Relaxed crystal structures

Li2AlMoO4 (P2/c), relaxed in r2SCAN+U:
{"group": "P2/c", "cell": {"a": 10.036, "b": 2.877, "c": 5.003, "beta": 99.75}, "sites": [["Li", "4g", 0.2372, 0.2458, 0.4993], ["Al", "2e", 0, 0.75, 0.25], ["Mo", "2f", 0.5, 0.2902, 0.25], ["O", "4g", 0.101, 0.2505, 0.1179], ["O", "4g", 0.3675, 0.2184, 0.8756]]}

LiBe2MoO4 (P2/c), relaxed in r2SCAN+U:
{"group": "P2/c", "cell": {"a": 9.856, "b": 2.809, "c": 4.882, "beta": 99.29}, "sites": [["Li", "2e", 0, 0.2437, 0.25], ["Be", "4g", 0.1986, 0.2583, 0.9819], ["Mo", "2f", 0.5, 0.7947, 0.25], ["O", "4g", 0.1417, 0.2447, 0.6302], ["O", "4g", 0.3651, 0.2833, 0.035]]}

LiBe2MoO4 (R-3m), relaxed in r2SCAN+U:
{"group": "R-3m", "cell": {"a": 2.944, "c": 28.373}, "sites": [["Mo", "3a", 0, 0, 0], ["Li", "3b", 0, 0, 0.5], ["Be", "6c", 0, 0, 0.2338], ["O", "6c", 0, 0, 0.1184], ["O", "6c", 0, 0, 0.2906]]}

Li2AlMoO4 (R-3m), relaxed in HSE06:
{"group": "R-3m", "cell": {"a": 2.772, "c": 30.187}, "sites": [["Mo", "3a", 0, 0, 0], ["Al", "3b", 0, 0, 0.5], ["Li", "6c", 0, 0, 0.2451], ["O", "6c", 0, 0, 0.1329], ["O", "6c", 0, 0, 0.3788]]}
